Relaxed crystal structures

Ca2C (P4/mmm), relaxed in r2SCAN:
{"group": "P4/mmm", "cell": {"a": 3.743, "c": 12.15}, "sites": [["Ca", "1a", 0, 0, 0], ["Ca", "1b", 0, 0, 0.5], ["Ca", "2h", 0.5, 0.5, 0.2458], ["C", "2h", 0.5, 0.5, 0.447]]}

Li2Ca3C4 (I4/mmm), relaxed in r2SCAN:
{"group": "I4/mmm", "cell": {"a": 3.664, "c": 21.203}, "sites": [["Li", "4d", 0, 0.5, 0.25], ["Ca", "2a", 0, 0, 0], ["Ca", "4e", 0, 0, 0.3738], ["C", "4e", 0, 0, 0.1195], ["C", "4e", 0, 0, 0.1818]]}

LiCaNb (P4/nmm), relaxed in r2SCAN:
{"group": "P4/nmm", "origin": 2, "cell": {"a": 3.458, "c": 38.235}, "sites": [["Nb", "2c", 0.25, 0.25, 0.0214], ["Nb", "2c", 0.25, 0.25, 0.937], ["Nb", "2c", 0.25, 0.25, 0.0986], ["Li", "2c", 0.25, 0.25, 0.8552], ["Li", "2c", 0.25, 0.25, 0.1863], ["Li", "2c", 0.25, 0.25, 0.7686], ["Ca", "2c", 0.25, 0.25, 0.2963], ["Ca", "2c", 0.25, 0.25, 0.6224], ["Ca", "2c", 0.25, 0.25, 0.4592]]}

CaSc2 (I4/mmm), relaxed in r2SCAN:
{"group": "I4/mmm", "cell": {"a": 3.455, "c": 15.081}, "sites": [["Ca", "2a", 0, 0, 0], ["Sc", "4e", 0, 0, 0.3177]]}
